Relaxed structures from a DFT study of a free-standing (110) film of 4 cation layers cut from non-polar orthorhombic (Pbcn) HfO2; indexed on a 4.9 × 5.7 × 5.2 Å cell, bare

They can include metastable forms, forms that only their symmetry keeps from distorting, and reference structures, such as a clean host or a free molecule. Many lattices were held, and may come from another functional. Learned potentials proposed many of the starting structures, and made any amorphous part.

A film (16 Hf and 32 O atoms), relaxed in r2SCAN+rVV10:
48
Lattice="5.2045 0 0 0 7.5226 0 0 0 27.5" pbc="T T F"
O 0.245 0.594 7.021
O 2.311 4.365 7.019
O 4.812 3.511 7.618
O 2.953 7.273 7.62
Hf 3.972 1.657 7.693
Hf 3.794 5.419 7.692
O 2.164 2.056 8.644
Hf 1.261 0.131 8.72
Hf 1.301 3.894 8.718
O 0.395 5.817 8.65
O 4.77 1.225 9.452
O 2.998 4.983 9.452
O 2.153 0.073 10.643
O 0.413 3.831 10.643
Hf 3.842 1.071 11.287
Hf 3.93 4.833 11.285
O 3.005 2.907 11.445
O 4.77 6.668 11.445
O 0.374 1.495 12.349
O 2.195 5.256 12.347
Hf 1.285 3.299 12.519
Hf 1.285 7.06 12.52
O 2.97 0.577 13.144
O 4.806 4.34 13.142
O 2.204 3.226 14.357
O 0.369 6.985 14.358
Hf 3.889 0.504 14.981
Hf 3.889 4.265 14.98
O 4.8 2.308 15.151
O 2.979 6.07 15.153
O 2.169 0.896 16.055
O 0.404 4.658 16.055
Hf 1.331 2.731 16.213
Hf 1.244 6.492 16.215
O 3.02 3.73 16.857
O 4.761 7.494 16.857
O 0.403 2.578 18.048
O 2.175 6.342 18.048
Hf 3.912 3.672 18.78
Hf 3.872 7.432 18.781
O 3.009 1.747 18.856
O 4.778 5.508 18.85
Hf 1.201 2.146 19.807
Hf 1.379 5.907 19.809
O 0.36 0.292 19.883
O 2.22 4.053 19.88
O 4.928 3.208 20.479
O 2.861 6.961 20.481
